Relaxed structures from a DFT study of the fcc Ir(111) / 7 atomic planes of bcc Ta(110) / fcc Ir(111) junction

They can include metastable forms and reference structures, such as a clean host or a free molecule. Learned potentials proposed many of the starting structures, and made any amorphous part.

The stack (Ir60Ta35), relaxed in r2SCAN under constraints:
95
Lattice="5.4519 0 0 1.4045 7.0578 0 0 0 50" pbc="T T F"
Ir 2.724 1.562 6.5
Ir 5.45 1.562 6.5
Ir 1.374 3.914 6.5
Ir 4.1 3.914 6.5
Ir 2.751 6.267 6.5
Ir 5.477 6.267 6.5
Ir 1.358 0.779 8.719
Ir 4.084 0.779 8.719
Ir 2.735 3.131 8.719
Ir 5.461 3.131 8.719
Ir 1.386 5.484 8.719
Ir 4.112 5.484 8.719
Ir 5.447 0.005 10.915
Ir 1.367 2.338 10.913
Ir 4.085 2.35 10.915
Ir 2.749 4.704 10.915
Ir 5.482 4.697 10.915
Ir 4.126 7.052 10.912
Ir 5.433 1.586 13.133
Ir 1.403 3.886 13.116
Ir 4.114 3.941 13.13
Ir 2.75 6.291 13.13
Ir 5.51 6.256 13.116
Ir 2.719 1.554 13.162
Ir 1.429 5.424 15.317
Ir 4.045 0.735 15.406
Ir 2.809 3.114 15.404
Ir 5.454 3.181 15.423
Ir 4.126 5.567 15.364
Ir 1.272 0.809 15.468
Ta 2.311 0.383 17.723
Ta 4.708 1.853 17.684
Ta 1.63 3.297 17.681
Ta 4.145 4.579 17.693
Ta 6.578 6.166 17.694
Ta 3.171 2.558 20.034
Ta 5.646 3.96 20.034
Ta 2.654 5.377 20.016
Ta 5.131 6.787 20.045
Ta 0.743 1.137 20.054
Ta 2.226 0.442 22.361
Ta 4.685 1.851 22.371
Ta 1.691 3.257 22.357
Ta 4.151 4.673 22.357
Ta 6.62 6.08 22.36
Ta 0.727 1.143 24.724
Ta 3.191 2.555 24.72
Ta 5.651 3.967 24.714
Ta 2.66 5.375 24.716
Ta 5.123 6.79 24.712
Ta 2.22 0.433 27.078
Ta 4.679 1.847 27.078
Ta 1.697 3.254 27.073
Ta 4.158 4.675 27.073
Ta 6.618 6.082 27.064
Ta 0.723 1.134 29.399
Ta 3.182 2.551 29.418
Ta 5.66 3.961 29.39
Ta 2.675 5.369 29.381
Ta 5.103 6.789 29.4
Ta 4.673 1.752 31.739
Ta 1.656 3.338 31.741
Ta 4.242 4.614 31.713
Ta 2.155 0.471 31.753
Ta 6.639 6.082 31.751
Ir 0.525 0.337 34.013
Ir 3.331 0.269 34.025
Ir 5.972 4.949 34.026
Ir 3.197 5.02 33.97
Ir 1.948 2.58 34.115
Ir 4.646 2.724 34.072
Ir 1.924 1.042 36.318
Ir 4.634 1.097 36.302
Ir 3.269 3.447 36.303
Ir 6.03 3.412 36.317
Ir 1.906 5.801 36.3
Ir 4.644 5.767 36.271
Ir 0.55 1.852 38.517
Ir 3.27 1.859 38.518
Ir 1.919 4.218 38.518
Ir 4.646 4.207 38.521
Ir 3.292 6.551 38.52
Ir 6.011 6.563 38.517
Ir 0.53 0.286 40.713
Ir 3.256 0.286 40.713
Ir 1.907 2.639 40.713
Ir 4.633 2.639 40.713
Ir 3.283 4.991 40.713
Ir 6.009 4.991 40.713
Ir 1.895 1.069 42.932
Ir 4.621 1.069 42.932
Ir 3.272 3.422 42.932
Ir 5.998 3.422 42.932
Ir 1.923 5.774 42.932
Ir 4.649 5.774 42.932

The stack (Ir60Ta35), relaxed in r2SCAN under constraints:
95
Lattice="5.4519 0 0 1.4045 7.0578 0 0 0 50" pbc="T T F"
Ir 2.724 1.562 6.5
Ir 5.45 1.562 6.5
Ir 1.374 3.914 6.5
Ir 4.1 3.914 6.5
Ir 2.751 6.267 6.5
Ir 5.477 6.267 6.5
Ir 1.358 0.779 8.719
Ir 4.084 0.779 8.719
Ir 2.735 3.131 8.719
Ir 5.461 3.131 8.719
Ir 1.386 5.484 8.719
Ir 4.112 5.484 8.719
Ir 5.442 0.007 10.914
Ir 1.367 2.34 10.915
Ir 4.086 2.352 10.915
Ir 2.75 4.706 10.915
Ir 5.481 4.699 10.917
Ir 4.122 7.053 10.911
Ir 5.438 1.59 13.131
Ir 1.412 3.889 13.114
Ir 4.116 3.94 13.135
Ir 2.735 6.293 13.127
Ir 5.498 6.262 13.122
Ir 2.722 1.554 13.164
Ir 1.4 5.429 15.34
Ir 4.102 5.57 15.341
Ir 4.068 0.735 15.419
Ir 2.829 3.109 15.419
Ir 5.479 3.184 15.41
Ir 1.28 0.797 15.459
Ta 2.437 0.505 17.709
Ta 4.837 1.949 17.682
Ta 1.748 3.421 17.696
Ta 4.305 4.691 17.696
Ta 1.298 6.276 17.705
Ta 0.886 1.251 20.049
Ta 3.315 2.67 20.042
Ta 5.787 4.077 20.043
Ta 2.805 5.488 20.018
Ta 5.27 6.903 20.042
Ta 2.372 0.553 22.36
Ta 4.829 1.962 22.37
Ta 1.835 3.368 22.358
Ta 4.296 4.785 22.36
Ta 1.314 6.194 22.362
Ta 0.87 1.253 24.722
Ta 3.335 2.666 24.717
Ta 5.8 4.079 24.713
Ta 2.807 5.49 24.72
Ta 5.267 6.9 24.714
Ta 2.373 0.547 27.074
Ta 4.834 1.964 27.076
Ta 1.842 3.37 27.065
Ta 4.298 4.779 27.076
Ta 1.308 6.195 27.072
Ta 0.882 1.252 29.389
Ta 3.353 2.663 29.391
Ta 5.784 4.082 29.389
Ta 2.807 5.485 29.394
Ta 5.263 6.904 29.414
Ta 2.346 0.636 31.743
Ta 4.93 1.905 31.731
Ta 4.246 4.815 31.732
Ta 1.309 6.12 31.724
Ta 1.836 3.395 31.752
Ir 1.272 2.196 34.031
Ir 3.927 2.276 34.018
Ir 2.682 4.647 34.009
Ir 5.475 4.585 33.976
Ir 4.083 6.871 34.099
Ir 6.788 7.007 34.078
Ir 2.645 1.442 36.296
Ir 5.346 1.491 36.318
Ir 1.321 3.79 36.303
Ir 4.038 3.829 36.27
Ir 5.441 6.144 36.306
Ir 2.677 6.174 36.307
Ir 1.283 0.68 38.514
Ir 4.014 0.674 38.516
Ir 2.678 3.028 38.516
Ir 5.397 3.039 38.516
Ir 1.326 5.374 38.517
Ir 4.048 5.386 38.52
Ir 1.304 2.248 40.712
Ir 4.03 2.248 40.712
Ir 2.681 4.6 40.712
Ir 5.407 4.6 40.712
Ir 4.058 6.953 40.712
Ir 6.784 6.953 40.712
Ir 2.665 1.465 42.931
Ir 5.391 1.465 42.931
Ir 1.316 3.817 42.931
Ir 4.042 3.817 42.931
Ir 2.693 6.17 42.931
Ir 5.419 6.17 42.931

The stack (Ir60Ta35), relaxed in r2SCAN under constraints:
95
Lattice="5.4519 0 0 1.4045 7.0578 0 0 0 50" pbc="T T F"
Ir 2.724 1.562 6.5
Ir 5.45 1.562 6.5
Ir 1.374 3.914 6.5
Ir 4.1 3.914 6.5
Ir 2.751 6.267 6.5
Ir 5.477 6.267 6.5
Ir 1.358 0.779 8.719
Ir 4.084 0.779 8.719
Ir 2.735 3.131 8.719
Ir 5.461 3.131 8.719
Ir 1.386 5.484 8.719
Ir 4.112 5.484 8.719
Ir 4.105 2.344 10.917
Ir 1.373 2.351 10.915
Ir 2.747 4.698 10.911
Ir 5.472 4.71 10.914
Ir 6.847 7.043 10.914
Ir 4.114 7.055 10.915
Ir 5.485 1.533 13.114
Ir 2.739 1.585 13.134
Ir 1.362 3.937 13.127
Ir 4.126 3.904 13.12
Ir 5.465 6.292 13.131
Ir 2.75 6.256 13.164
Ir 5.486 3.071 15.334
Ir 2.733 3.215 15.344
Ir 1.449 0.754 15.422
Ir 4.096 0.829 15.411
Ir 4.091 5.437 15.415
Ir 1.304 5.5 15.453
Ta 0.329 1.045 17.691
Ta 2.874 2.317 17.696
Ta 5.318 3.904 17.699
Ta 2.423 5.185 17.709
Ta 4.817 6.64 17.68
Ta 1.888 0.297 20.039
Ta 4.361 1.702 20.038
Ta 1.376 3.116 20.014
Ta 3.844 4.529 20.04
Ta 6.318 5.936 20.046
Ta 0.408 0.995 22.355
Ta 2.868 2.413 22.355
Ta 5.337 3.821 22.356
Ta 2.346 5.238 22.355
Ta 4.804 6.647 22.367
Ta 1.905 0.294 24.714
Ta 4.367 1.703 24.712
Ta 1.376 3.113 24.709
Ta 3.839 4.527 24.708
Ta 6.299 5.937 24.715
Ta 0.414 0.994 27.069
Ta 2.873 2.411 27.069
Ta 5.333 3.817 27.057
Ta 2.339 5.226 27.068
Ta 4.8 6.644 27.067
Ta 1.908 0.29 29.409
Ta 4.371 1.706 29.388
Ta 1.393 3.109 29.387
Ta 3.82 4.529 29.375
Ta 6.291 5.936 29.382
Ta 0.415 1.089 31.728
Ta 2.942 2.366 31.739
Ta 5.315 3.818 31.742
Ta 2.256 5.284 31.708
Ta 4.831 6.559 31.728
Ir 4.59 2.535 34.007
Ir 1.783 2.607 34.008
Ir 3.327 4.916 33.966
Ir 5.999 4.983 34.013
Ir 0.481 0.149 34.069
Ir 3.179 0.294 34.099
Ir 0.486 1.778 36.291
Ir 3.194 1.831 36.309
Ir 4.617 4.13 36.291
Ir 1.88 4.164 36.26
Ir 3.26 6.485 36.295
Ir 5.95 6.518 36.306
Ir 1.85 1.014 38.508
Ir 4.57 1.021 38.507
Ir 3.233 3.38 38.51
Ir 5.966 3.368 38.508
Ir 1.879 5.724 38.511
Ir 4.607 5.712 38.508
Ir 0.488 0.234 40.704
Ir 3.214 0.234 40.704
Ir 1.865 2.586 40.704
Ir 4.591 2.586 40.704
Ir 3.242 4.939 40.704
Ir 5.968 4.939 40.704
Ir 0.5 1.803 42.923
Ir 3.226 1.803 42.923
Ir 1.877 4.156 42.923
Ir 4.603 4.156 42.923
Ir 3.254 6.509 42.923
Ir 5.979 6.509 42.923

The stack (Ir60Ta35), relaxed in r2SCAN under constraints:
95
Lattice="5.4519 0 0 1.4045 7.0578 0 0 0 50" pbc="T T F"
Ir 2.724 1.562 6.5
Ir 5.45 1.562 6.5
Ir 1.374 3.914 6.5
Ir 4.1 3.914 6.5
Ir 2.751 6.267 6.5
Ir 5.477 6.267 6.5
Ir 1.358 0.779 8.719
Ir 4.084 0.779 8.719
Ir 2.735 3.131 8.719
Ir 5.461 3.131 8.719
Ir 1.386 5.484 8.719
Ir 4.112 5.484 8.719
Ir 1.375 2.345 10.915
Ir 4.097 2.348 10.912
Ir 2.741 4.705 10.902
Ir 5.475 4.695 10.905
Ir 4.123 7.049 10.906
Ir 6.845 7.056 10.905
Ir 2.767 1.535 13.133
Ir 1.398 3.895 13.123
Ir 4.091 3.925 13.11
Ir 2.733 6.313 13.104
Ir 5.472 6.25 13.13
Ir 5.468 1.579 13.169
Ir 2.729 4.763 15.33
Ir 5.374 0.02 15.439
Ir 4.137 2.396 15.43
Ir 5.478 4.626 15.352
Ir 4.132 7.009 15.434
Ir 1.467 2.334 15.463
Ta 3.462 1.21 17.688
Ta 5.85 2.677 17.714
Ta 2.968 3.955 17.692
Ta 5.411 5.534 17.695
Ta 2.486 6.819 17.69
Ta 4.986 0.502 20.042
Ta 4.431 3.331 20.043
Ta 1.453 4.741 20.017
Ta 3.917 6.158 20.037
Ta 1.96 1.923 20.052
Ta 3.472 1.213 22.37
Ta 5.931 2.622 22.359
Ta 2.94 4.04 22.359
Ta 5.41 5.447 22.357
Ta 2.417 6.864 22.358
Ta 4.967 0.51 24.717
Ta 1.978 1.923 24.72
Ta 4.438 3.333 24.712
Ta 1.449 4.748 24.713
Ta 3.91 6.157 24.715
Ta 3.476 1.218 27.071
Ta 5.937 2.635 27.072
Ta 2.943 4.044 27.06
Ta 5.403 5.45 27.072
Ta 2.411 6.868 27.071
Ta 4.967 0.515 29.413
Ta 1.983 1.928 29.387
Ta 4.457 3.335 29.382
Ta 1.431 4.754 29.387
Ta 3.904 6.159 29.389
Ta 3.457 1.304 31.728
Ta 0.562 2.584 31.719
Ta 2.954 4.04 31.746
Ta 5.325 5.502 31.734
Ta 2.418 6.775 31.731
Ir 2.23 2.828 34.011
Ir 4.895 2.89 33.977
Ir 6.445 5.202 34
Ir 3.64 5.278 34.016
Ir 3.624 0.462 34.091
Ir 0.871 0.606 34.084
Ir 2.265 1.294 36.307
Ir 4.953 1.327 36.3
Ir 0.889 3.646 36.263
Ir 3.604 3.683 36.296
Ir 2.282 6.032 36.291
Ir 5.028 5.981 36.313
Ir 0.886 2.087 38.515
Ir 3.61 2.099 38.513
Ir 2.253 4.444 38.512
Ir 4.986 4.432 38.512
Ir 3.649 6.79 38.51
Ir 6.369 6.797 38.512
Ir 0.874 0.52 40.708
Ir 3.6 0.52 40.708
Ir 2.251 2.872 40.708
Ir 4.976 2.872 40.708
Ir 3.627 5.225 40.708
Ir 6.353 5.225 40.708
Ir 2.239 1.303 42.927
Ir 4.965 1.303 42.927
Ir 0.89 3.655 42.927
Ir 3.616 3.655 42.927
Ir 2.267 6.008 42.927
Ir 4.993 6.008 42.927

The stack (Ir60Ta35), relaxed in r2SCAN under constraints:
95
Lattice="5.4519 0 0 1.4045 7.0578 0 0 0 50" pbc="T T F"
Ir 2.724 1.562 6.5
Ir 5.45 1.562 6.5
Ir 1.374 3.914 6.5
Ir 4.1 3.914 6.5
Ir 2.751 6.267 6.5
Ir 5.477 6.267 6.5
Ir 1.358 0.779 8.719
Ir 4.084 0.779 8.719
Ir 2.735 3.131 8.719
Ir 5.461 3.131 8.719
Ir 1.386 5.484 8.719
Ir 4.112 5.484 8.719
Ir 5.438 0 10.904
Ir 1.375 2.346 10.913
Ir 4.097 2.349 10.912
Ir 2.744 4.706 10.906
Ir 5.477 4.697 10.906
Ir 4.121 7.049 10.906
Ir 2.753 1.537 13.128
Ir 1.421 3.892 13.123
Ir 4.107 3.924 13.12
Ir 2.723 6.309 13.106
Ir 5.468 6.256 13.131
Ir 5.459 1.586 13.166
Ir 5.511 4.629 15.333
Ir 5.355 0.028 15.431
Ir 4.111 2.401 15.445
Ir 2.767 4.761 15.362
Ir 4.103 7.011 15.419
Ir 1.45 2.339 15.467
Ta 3.281 1.144 17.688
Ta 5.688 2.571 17.704
Ta 2.754 3.874 17.709
Ta 5.196 5.443 17.689
Ta 2.322 6.717 17.704
Ta 4.796 0.413 20.046
Ta 4.249 3.236 20.042
Ta 1.255 4.656 20.023
Ta 3.73 6.063 20.047
Ta 1.772 1.834 20.051
Ta 3.285 1.121 22.373
Ta 5.743 2.529 22.362
Ta 2.751 3.947 22.364
Ta 5.219 5.354 22.361
Ta 2.229 6.771 22.362
Ta 4.779 0.412 24.725
Ta 1.79 1.826 24.719
Ta 4.25 3.236 24.719
Ta 1.258 4.646 24.719
Ta 3.721 6.06 24.713
Ta 3.281 1.117 27.077
Ta 5.749 2.525 27.074
Ta 2.757 3.943 27.076
Ta 5.215 5.351 27.065
Ta 2.224 6.758 27.076
Ta 4.769 0.409 29.39
Ta 1.793 1.816 29.414
Ta 4.25 3.236 29.396
Ta 1.275 4.638 29.387
Ta 3.704 6.059 29.392
Ta 5.746 2.597 31.728
Ta 2.808 3.903 31.735
Ta 5.218 5.327 31.75
Ta 2.128 6.814 31.734
Ta 3.306 1.031 31.75
Ir 1.581 4.127 33.971
Ir 4.372 4.065 33.992
Ir 3.127 6.437 34.01
Ir 5.784 6.513 34.021
Ir 5.711 1.706 34.073
Ir 2.966 1.836 34.105
Ir 0.306 0.157 36.333
Ir 3.013 0.21 36.308
Ir 4.373 2.542 36.317
Ir 1.606 2.575 36.315
Ir 3.022 4.88 36.273
Ir 5.728 4.929 36.31
Ir 3.003 1.77 38.531
Ir 5.736 1.761 38.531
Ir 1.654 4.121 38.526
Ir 4.384 4.118 38.526
Ir 3.042 6.467 38.534
Ir 5.764 6.476 38.532
Ir 1.643 0.982 40.719
Ir 4.369 0.982 40.719
Ir 3.02 3.335 40.719
Ir 5.746 3.335 40.719
Ir 1.671 5.687 40.719
Ir 4.397 5.687 40.719
Ir 0.278 0.199 42.938
Ir 3.004 0.199 42.938
Ir 1.655 2.552 42.938
Ir 4.381 2.552 42.938
Ir 3.031 4.904 42.938
Ir 5.757 4.904 42.938

One of the parted halves (Ir30Ta35), relaxed in r2SCAN with the first 12 atoms held:
65
Lattice="5.4519 0 0 1.4045 7.0578 0 0 0 50" pbc="T T F"
Ir 2.724 1.562 6.5
Ir 5.45 1.562 6.5
Ir 1.374 3.914 6.5
Ir 4.1 3.914 6.5
Ir 2.751 6.267 6.5
Ir 5.477 6.267 6.5
Ir 1.358 0.779 8.719
Ir 4.084 0.779 8.719
Ir 2.735 3.131 8.719
Ir 5.461 3.131 8.719
Ir 1.386 5.484 8.719
Ir 4.112 5.484 8.719
Ir 5.446 0.006 10.915
Ir 1.367 2.339 10.913
Ir 4.085 2.351 10.915
Ir 2.749 4.705 10.915
Ir 5.482 4.697 10.915
Ir 4.126 7.053 10.912
Ir 5.433 1.588 13.133
Ir 1.404 3.888 13.115
Ir 4.113 3.942 13.131
Ir 2.748 6.292 13.129
Ir 5.509 6.258 13.116
Ir 2.72 1.555 13.162
Ir 1.427 5.425 15.319
Ir 4.047 0.736 15.408
Ir 2.811 3.115 15.407
Ir 5.456 3.183 15.42
Ir 4.124 5.569 15.361
Ir 1.272 0.809 15.465
Ta 2.318 0.401 17.721
Ta 4.714 1.87 17.683
Ta 1.636 3.316 17.681
Ta 4.154 4.597 17.695
Ta 6.589 6.184 17.694
Ta 3.179 2.577 20.035
Ta 5.655 3.98 20.034
Ta 2.662 5.397 20.015
Ta 5.139 6.806 20.043
Ta 0.751 1.157 20.052
Ta 2.234 0.463 22.358
Ta 4.693 1.871 22.368
Ta 1.699 3.279 22.354
Ta 4.158 4.693 22.355
Ta 6.627 6.101 22.359
Ta 0.733 1.164 24.715
Ta 3.197 2.578 24.716
Ta 5.659 3.989 24.708
Ta 2.668 5.399 24.713
Ta 5.128 6.811 24.711
Ta 2.229 0.46 27.056
Ta 4.69 1.87 27.058
Ta 1.7 3.282 27.056
Ta 4.161 4.694 27.055
Ta 6.624 6.105 27.055
Ta 0.732 1.165 29.394
Ta 3.195 2.576 29.395
Ta 5.657 3.988 29.394
Ta 2.666 5.4 29.394
Ta 5.127 6.811 29.394
Ta 2.228 0.46 31.632
Ta 4.69 1.871 31.633
Ta 1.698 3.283 31.632
Ta 4.162 4.694 31.632
Ta 6.622 6.106 31.632

One of the parted halves (Ir30), relaxed in r2SCAN with the first 12 atoms held:
30
Lattice="5.4519 0 0 1.4045 7.0578 0 0 0 50" pbc="T T F"
Ir 0.53 0.286 40.713
Ir 3.256 0.286 40.713
Ir 1.907 2.639 40.713
Ir 4.633 2.639 40.713
Ir 3.283 4.991 40.713
Ir 6.009 4.991 40.713
Ir 1.895 1.069 42.932
Ir 4.621 1.069 42.932
Ir 3.272 3.422 42.932
Ir 5.998 3.422 42.932
Ir 1.923 5.774 42.932
Ir 4.649 5.774 42.932
Ir 0.551 0.297 34.117
Ir 3.277 0.296 34.116
Ir 1.926 2.649 34.117
Ir 4.653 2.65 34.116
Ir 3.304 5.002 34.117
Ir 6.029 5.002 34.117
Ir 1.914 1.077 36.287
Ir 4.64 1.077 36.287
Ir 3.291 3.429 36.287
Ir 6.017 3.429 36.288
Ir 1.941 5.782 36.288
Ir 4.667 5.782 36.287
Ir 0.549 1.859 38.505
Ir 3.274 1.859 38.505
Ir 1.926 4.212 38.505
Ir 4.652 4.211 38.505
Ir 3.302 6.564 38.505
Ir 6.028 6.564 38.505
